Relaxed structures from a DFT study of the aqueous equilibrium [Hf(C4H3O6)(OH)(H2O)4] ⇌ [Hf(C4H3O6)(OH)2(H2O)]⁻ + 2 H2O + H⁺; ligand, in any protonation state: L-tartrate

They can include metastable forms and fragments. Learned potentials proposed many of the starting structures.

A dissolved species with 12 outer waters (4 C, 31 H, 1 Hf and 21 O atoms, charge -1, singlet), relaxed in B3LYP-D4 in a continuum of water:
57
pbc="F F F"
Hf 0.519 -0.044 0.162
O 0.331 -0.565 -2.014
C 0.502 0.4 -2.858
O 0.65 0.249 -4.077
C 0.483 1.78 -2.184
O 1.044 1.639 -0.908
C -0.986 2.298 -2.076
O -1.491 2.642 -3.346
C -1.899 1.277 -1.383
O -1.505 0.82 -0.25
O -2.946 0.927 -1.949
H 1.043 2.503 -2.797
H -0.945 3.188 -1.424
O 0.509 0.694 2.042
O -0.724 -1.849 0.349
O 2.272 -1.02 0.232
H -2.32 2.139 -3.461
H -0.234 1.215 2.428
H -1.528 -1.883 -0.252
H -1.054 -2.051 1.272
H 2.705 -1.385 -0.575
O 1.864 -2.263 -4.355
H 1.121 -2.825 -4.066
H 1.455 -1.368 -4.372
O -0.658 -2.945 -2.947
H -0.395 -3.636 -2.32
H -0.246 -2.118 -2.596
O 0.742 -1.376 3.843
H 1.388 -1.958 3.376
H 0.705 -0.578 3.261
O -3.132 0.041 1.889
H -2.693 -0.757 2.252
H -2.66 0.217 1.046
O -1.156 4.292 1.413
H -0.221 4.153 1.133
H -1.366 3.519 1.976
O 2.525 -2.803 2.26
H 2.446 -2.183 1.485
H 2.147 -3.64 1.949
O -1.687 2.041 3.034
H -1.807 2.115 3.992
H -2.322 1.344 2.727
O -1.613 -2.169 2.827
H -0.773 -1.956 3.323
H -1.902 -3.043 3.13
O -2.79 -1.943 -1.335
H -2.966 -1.012 -1.584
H -2.256 -2.311 -2.071
O 2.579 2.354 2.691
H 1.856 1.701 2.509
H 2.404 2.676 3.588
O 1.48 3.88 0.583
H 1.326 3.103 -0.01
H 1.926 3.483 1.363
O 3.462 -2.011 -2.081
H 2.893 -2.129 -2.881
H 3.904 -2.865 -1.961

A dissolved species with 12 outer waters (4 C, 31 H, 1 Hf and 21 O atoms, charge -1, singlet), relaxed in B3LYP-D4 in a continuum of water:
57
pbc="F F F"
Hf 0.817 0.498 0.362
O 0.65 -0.215 -1.782
C 1.017 0.633 -2.684
O 1.22 0.346 -3.872
C 1.163 2.06 -2.136
O 1.638 1.965 -0.82
C -0.22 2.783 -2.164
O -0.608 3.066 -3.489
C -1.306 1.976 -1.439
O -1.041 1.583 -0.245
O -2.366 1.727 -2.032
H 1.85 2.639 -2.773
H -0.081 3.719 -1.594
O 0.814 1.352 2.176
O -0.672 -1.099 0.625
O 2.357 -0.769 0.659
H -1.496 2.68 -3.607
H 0.096 1.266 2.841
H -1.516 -1.024 0.098
H -0.878 -1.351 1.59
H 2.592 -1.446 -0.017
O 2.436 3.374 2.955
H 1.824 2.632 2.701
H 1.875 4.011 3.423
O 2.762 -2.844 -1.188
H 2.626 -2.592 -2.13
H 1.901 -3.229 -0.914
O -4.194 -1.14 1.311
H -3.729 -1.761 1.893
H -3.752 -1.236 0.438
O -2.782 -0.979 -1.056
H -2.269 -1.511 -1.715
H -2.78 -0.06 -1.398
O 1.826 -2.066 3.016
H 2.058 -1.631 2.153
H 2.086 -2.993 2.909
O 0.193 -3.611 -0.384
H -0.048 -4.344 0.201
H -0.08 -2.793 0.085
O -3.03 1.371 1.732
H -3.48 0.504 1.606
H -2.383 1.426 0.995
O 2.308 -2.227 -3.904
H 1.624 -2.864 -4.162
H 1.856 -1.352 -3.946
O -0.975 -2.321 -2.627
H -0.689 -3.005 -1.989
H -0.34 -1.59 -2.45
O -0.906 -1.724 3.12
H -1.073 -0.843 3.529
H 0.069 -1.875 3.201
O -1.387 0.905 3.808
H -2.064 1.137 3.113
H -1.665 1.345 4.625
O 2.913 4.144 0.278
H 2.788 3.96 1.235
H 2.455 3.389 -0.16

A dissolved species with 12 outer waters (4 C, 33 H, 1 Hf and 22 O atoms, charge -1, singlet), relaxed in B3LYP-D4 in a continuum of water:
60
pbc="F F F"
Hf 0.635 0.428 -0.723
O -1.195 -0.793 -1.298
C -1.775 -0.526 -2.423
O -2.786 -1.099 -2.843
C -1.102 0.626 -3.174
O 0.227 0.705 -2.758
C -1.809 1.974 -2.863
O -3.052 2.066 -3.521
C -1.98 2.221 -1.356
O -0.988 1.965 -0.579
O -3.072 2.664 -0.968
H -1.182 0.458 -4.261
H -1.118 2.756 -3.228
O 2.426 1.256 -1.439
O 1.485 1.613 0.975
O -0.295 -0.281 1.253
O 1.596 -1.394 -0.603
H -3.686 2.409 -2.863
H 2.458 1.452 -2.392
H 1.35 1.499 1.956
H 2.275 2.189 0.84
H 0.218 -1.02 1.664
H -1.241 -0.58 1.232
H 2.529 -1.395 -0.894
O -3.949 1.376 1.376
H -3.192 1.745 1.883
H -3.829 1.822 0.51
O -0.368 -4.437 1.35
H -0.307 -4.186 0.397
H -1.263 -4.137 1.635
O 2.015 -1.182 4.244
H 2.959 -1.318 4.415
H 1.83 -1.664 3.4
O 2.043 1.767 -4.354
H 1.281 1.348 -3.866
H 2.436 1.048 -4.871
O -2.844 -1.074 0.91
H -2.526 -1.076 -0.018
H -3.331 -0.22 1.043
O -1.534 2.586 2.124
H -0.943 2.008 2.629
H -1.29 2.41 1.187
O 3.642 3.028 0.092
H 4.489 2.674 0.403
H 3.335 2.395 -0.617
O -0.008 -3.502 -1.24
H 0.657 -2.794 -1.037
H -0.805 -2.977 -1.424
O 1.461 1.403 3.623
H 0.726 1.694 4.182
H 1.646 0.465 3.892
O -2.884 -3.523 2.132
H -2.933 -2.622 1.731
H -2.92 -3.373 3.088
O 1.336 -2.372 1.914
H 0.744 -3.16 1.812
H 1.584 -2.113 0.989
O 4.3 -0.701 -1.36
H 3.707 0.096 -1.366
H 4.815 -0.623 -0.543

A dissolved species with 12 outer waters (4 C, 33 H, 1 Hf and 22 O atoms, charge -1, singlet), relaxed in B3LYP-D4 in a continuum of water:
60
pbc="F F F"
Hf 0.485 0.169 0.707
O -1.377 -0.596 -0.233
C -1.933 0.088 -1.165
O -3.047 -0.168 -1.651
C -1.103 1.311 -1.572
O 0.215 1.095 -1.167
C -1.644 2.591 -0.865
O -2.854 3.042 -1.436
C -1.817 2.368 0.644
O -0.843 1.833 1.281
O -2.899 2.686 1.165
H -1.179 1.477 -2.66
H -0.859 3.356 -0.998
O 2.355 1.042 0.359
O 1.311 0.573 2.798
O -0.773 -1.011 2.241
O 1.297 -1.688 0.302
H -3.51 3.084 -0.714
H 2.414 1.737 -0.326
H 1.26 -0.139 3.48
H 2.223 0.958 2.849
H -0.329 -1.307 3.071
H -1.278 -1.812 1.902
H 2.109 -1.677 -0.238
O 2.011 0.61 -3.054
H 2.657 0.036 -2.589
H 1.291 0.747 -2.372
O -2.154 -3.128 1.419
H -1.595 -3.4 0.652
H -2.935 -2.666 1.035
O -3.744 2.364 -3.997
H -3.422 2.587 -3.097
H -3.821 3.218 -4.446
O 3.606 -0.805 -1.185
H 4.563 -0.886 -1.067
H 3.308 -0.095 -0.556
O 1.92 -3.333 2.38
H 1.711 -2.738 1.61
H 2.881 -3.452 2.354
O 2.857 2.968 -1.78
H 2.668 2.223 -2.394
H 3.815 3.098 -1.834
O 3.782 1.636 2.472
H 4.488 0.985 2.605
H 3.401 1.438 1.566
O -4.298 -1.514 0.556
H -3.931 -1.114 -0.263
H -4.062 -0.868 1.261
O -0.293 -3.713 -0.542
H -0.607 -3.489 -1.431
H 0.3 -2.957 -0.283
O -3.382 0.213 2.59
H -3.32 1.119 2.225
H -2.459 -0.113 2.566
O 0.768 -0.766 -5.086
H 1.248 -0.278 -4.372
H 1.422 -0.875 -5.791
O 0.93 -1.673 4.236
H 1.37 -2.387 3.701
H 0.8 -2.006 5.136
